Relaxed surfaces of Ti3GaC2 (P63/mmc)

Miller indices refer to the conventional cell with roughly a = 3.1 Å, c = 18.1 Å. A slab's termination, or an adsorbate's site, needn't be the most stable one. Unless it was free, the lattice is the bulk crystal's, which may come from another functional.

A (0001) slab (4 C, 2 Ga and 6 Ti atoms), relaxed in RPBE with the first 9 atoms held:
12
Lattice="3.1077 0 0 -1.5539 2.6914 0 0 0 30.9558" pbc="T T F"
Ti 1.554 0.897 6.134
C 0 1.794 7.147
Ti 0 0 8.489
C 1.554 0.897 9.776
Ti 0 1.794 10.848
Ga 0 0 13.101
Ti 0 1.794 15.354
C 1.554 0.897 16.426
Ti 0 0 17.729
C 0 1.794 19.023
Ti 1.554 0.897 20.106
Ga 0 0 22.329

A (0001) slab with H added as an adsorbate (12 C, 6 Ga, 1 H and 18 Ti atoms), relaxed in RPBE with the first 27 atoms held:
37
Lattice="0 5.3827 0 -4.6616 2.6914 0 0 0 30.9558" pbc="T T F"
Ga 0 0 6.122
Ga -1.554 2.691 6.122
Ga -3.108 5.383 6.122
Ti -1.554 0.897 8.345
Ti -3.108 3.588 8.345
Ti 0 3.588 8.345
C -3.108 1.794 9.425
C 0 1.794 9.425
C -1.554 4.486 9.425
Ti 0 0 10.727
Ti -1.554 2.691 10.727
Ti -3.108 5.383 10.727
C -1.554 0.897 12.03
C -3.108 3.588 12.03
C 0 3.588 12.03
Ti -3.108 1.794 13.101
Ti 0 1.794 13.101
Ti -1.554 4.486 13.101
Ga 0 0 15.354
Ga -1.554 2.691 15.354
Ga -3.108 5.383 15.354
Ti -3.108 1.794 17.608
Ti 0 1.794 17.608
Ti -1.554 4.486 17.608
C -1.554 0.897 18.679
C -3.108 3.588 18.679
C 0 3.588 18.679
Ti 0 0 19.979
Ti -1.554 2.691 19.958
Ti -3.108 5.383 19.979
C -4.66 4.485 21.298
C -1.554 4.488 21.298
C -3.109 7.176 21.298
Ti -1.554 0.948 22.329
Ti -3.064 3.563 22.329
Ti -0.044 3.563 22.329
H -1.554 2.691 23.383

A (0001) slab with H added as an adsorbate (12 C, 6 Ga, 1 H and 18 Ti atoms), relaxed in RPBE with the first 27 atoms held:
37
Lattice="0 5.3827 0 -4.6616 2.6914 0 0 0 30.9558" pbc="T T F"
Ga 0 0 6.122
Ga -1.554 2.691 6.122
Ga -3.108 5.383 6.122
Ti -1.554 0.897 8.345
Ti -3.108 3.588 8.345
Ti 0 3.588 8.345
C -3.108 1.794 9.425
C 0 1.794 9.425
C -1.554 4.486 9.425
Ti 0 0 10.727
Ti -1.554 2.691 10.727
Ti -3.108 5.383 10.727
C -1.554 0.897 12.03
C -3.108 3.588 12.03
C 0 3.588 12.03
Ti -3.108 1.794 13.101
Ti 0 1.794 13.101
Ti -1.554 4.486 13.101
Ga 0 0 15.354
Ga -1.554 2.691 15.354
Ga -3.108 5.383 15.354
Ti -3.108 1.794 17.608
Ti 0 1.794 17.608
Ti -1.554 4.486 17.608
C -1.554 0.897 18.679
C -3.108 3.588 18.679
C 0 3.588 18.679
Ti -0.01 0.006 19.97
Ti -1.544 2.697 19.97
Ti -3.108 5.371 19.97
C -3.108 1.794 21.176
C 0 1.794 21.36
C -1.554 4.486 21.36
Ti -1.627 0.939 22.338
Ti -3.108 3.504 22.338
Ti -4.589 6.322 22.338
H -3.108 1.794 23.55

A (0001) slab with Cl added as an adsorbate (12 C, 1 Cl, 6 Ga and 18 Ti atoms), relaxed in RPBE with the first 27 atoms held:
37
Lattice="0 5.3827 0 -4.6616 2.6914 0 0 0 30.9558" pbc="T T F"
Ga 0 0 6.122
Ga -1.554 2.691 6.122
Ga -3.108 5.383 6.122
Ti -1.554 0.897 8.345
Ti -3.108 3.588 8.345
Ti 0 3.588 8.345
C -3.108 1.794 9.425
C 0 1.794 9.425
C -1.554 4.486 9.425
Ti 0 0 10.727
Ti -1.554 2.691 10.727
Ti -3.108 5.383 10.727
C -1.554 0.897 12.03
C -3.108 3.588 12.03
C 0 3.588 12.03
Ti -3.108 1.794 13.101
Ti 0 1.794 13.101
Ti -1.554 4.486 13.101
Ga 0 0 15.354
Ga -1.554 2.691 15.354
Ga -3.108 5.383 15.354
Ti -3.108 1.794 17.608
Ti 0 1.794 17.608
Ti -1.554 4.486 17.608
C -1.554 0.897 18.679
C -3.108 3.588 18.679
C 0 3.588 18.679
Ti 0 0 19.97
Ti -1.554 2.691 19.97
Ti -3.108 5.383 19.968
C -4.654 4.49 21.3
C -1.561 4.49 21.3
C -3.108 7.168 21.3
Ti -3.108 3.61 22.324
Ti -4.643 6.269 22.324
Ti -1.572 6.269 22.324
Cl -3.108 5.382 24.19

A (0001) slab with Cl added as an adsorbate (12 C, 1 Cl, 6 Ga and 18 Ti atoms), relaxed in RPBE with the first 27 atoms held:
37
Lattice="0 5.3827 0 -4.6616 2.6914 0 0 0 30.9558" pbc="T T F"
Ga 0 0 6.122
Ga -1.554 2.691 6.122
Ga -3.108 5.383 6.122
Ti -1.554 0.897 8.345
Ti -3.108 3.588 8.345
Ti 0 3.588 8.345
C -3.108 1.794 9.425
C 0 1.794 9.425
C -1.554 4.486 9.425
Ti 0 0 10.727
Ti -1.554 2.691 10.727
Ti -3.108 5.383 10.727
C -1.554 0.897 12.03
C -3.108 3.588 12.03
C 0 3.588 12.03
Ti -3.108 1.794 13.101
Ti 0 1.794 13.101
Ti -1.554 4.486 13.101
Ga 0 0 15.354
Ga -1.554 2.691 15.354
Ga -3.108 5.383 15.354
Ti -3.108 1.794 17.608
Ti 0 1.794 17.608
Ti -1.554 4.486 17.608
C -1.554 0.897 18.679
C -3.108 3.588 18.679
C 0 3.588 18.679
Ti -0.006 0.004 19.968
Ti -1.547 2.695 19.968
Ti -3.108 5.375 19.968
C -3.108 1.794 21.207
C 0 1.794 21.353
C -1.554 4.486 21.353
Ti -1.603 0.925 22.316
Ti -3.108 3.532 22.316
Ti -4.613 6.308 22.316
Cl -3.108 1.794 24.25
